Relaxed point defects in BaPbSi3O9 (P-6c2)

Each is one defect in a periodic cell, named by the atoms that it adds and removes. Nearby atoms may have rearranged, and its site needn't be the most stable one. Unless it was free, the lattice is the bulk crystal's, which may come from another functional.

One O vacancy (Ba6O53Pb6Si18), relaxed in r2SCAN:
83
Lattice="0 0 10.0253 10.2677 5.9281 0 -10.2677 5.9281 0" pbc="T T T"
Pb -0.096 3.655 0.265
O -7.647 5.625 1.145
O -4.373 8.355 1.15
O 2.425 8.368 1.118
O -1.571 9.796 1.114
O -5.104 3.905 1.198
O 1.965 3.891 1.16
O 6.034 5.524 1.193
O -0.789 5.552 1.267
O 8.862 6.367 2.167
O 4.437 7.132 2.441
Si -1.11 10.652 2.394
O 1.086 1.251 2.519
Si -0.453 1.735 2.457
O -2.935 4.51 2.496
Si -4.577 4.644 2.534
Si 2.338 4.634 2.525
Si -8.516 5.652 2.495
Si 5.156 5.65 2.544
O 1.946 6.23 2.519
Si -3.988 7.597 2.521
Si 2.861 7.591 2.466
O 0.521 10.519 2.473
Si -1.73 5.628 2.556
O -4.925 6.245 2.569
O -2.424 7.125 2.569
O 3.976 4.537 2.673
O -1.009 2.577 3.683
O 1.763 3.887 3.844
O -7.655 5.579 3.848
O -4.392 8.443 3.836
O 2.444 8.417 3.79
O -1.626 10.04 3.795
O -5.042 3.882 3.885
O 6.081 5.685 3.869
O -0.907 5.582 3.952
Ba -0.029 7.935 4.925
Ba 3.433 2.014 5.003
Pb 6.851 4.012 5
Pb 3.393 9.877 5.018
Ba -3.473 2.053 5.147
Pb 0.013 4.014 5.063
O 0.958 2.425 6.135
O 5.033 3.926 6.147
O -2.449 8.353 6.128
O -6.055 5.548 6.164
O 0.869 5.585 6.225
O 7.615 5.576 6.223
O 4.234 8.281 6.19
O 1.583 9.721 6.162
O -1.745 3.819 6.262
O -3.945 4.463 7.431
O -8.778 6.17 7.391
O -0.996 1.154 7.491
Si 0.578 1.611 7.486
Si 4.554 4.62 7.523
Si -5.129 5.591 7.486
Si 8.554 5.61 7.536
O -1.939 6.184 7.543
O -4.424 7.08 7.463
Si -2.855 7.554 7.48
O -0.541 10.401 7.492
Si 1.1 10.519 7.483
O 2.92 4.425 7.563
Si -2.296 4.578 7.588
Si 1.661 5.483 7.643
O 4.879 6.223 7.586
Si 3.884 7.536 7.582
O 2.35 6.994 7.779
O 1.001 2.332 8.849
O 5.102 3.858 8.833
O -5.998 5.555 8.846
O -2.445 8.361 8.818
O 1.59 9.812 8.848
O 0.701 5.266 8.908
O 7.687 5.588 8.899
O 4.361 8.406 8.859
O -1.942 3.814 8.956
Ba 3.438 2.041 9.942
Ba 0.02 7.704 9.926
Pb -6.891 3.998 10.014
Ba 6.654 7.885 10.012
Pb -3.389 9.867 10.016
